Relaxed crystal structures

Ta2Te3 (C2/m), relaxed in vdW-DF-cx:
{"group": "C2/m", "cell": {"a": 14.566, "b": 3.457, "c": 12.109, "beta": 122.79}, "sites": [["Ta", "4i", 0.0829, 0, 0.1452], ["Ta", "4i", 0.2734, 0, 0.6119], ["Te", "4i", 0.0666, 0, 0.365], ["Te", "4i", 0.311, 0, 0.2838], ["Te", "4i", 0.3953, 0, 0.0296]]}

Hf3Se2 (P63/mmc), relaxed in r2SCAN+rVV10:
{"group": "P6_3/mmc", "cell": {"a": 3.456, "c": 19.374}, "sites": [["Hf", "2c", "1/3", "2/3", 0.25], ["Hf", "4f", "1/3", "2/3", 0.0589], ["Se", "4e", 0, 0, 0.1557]]}
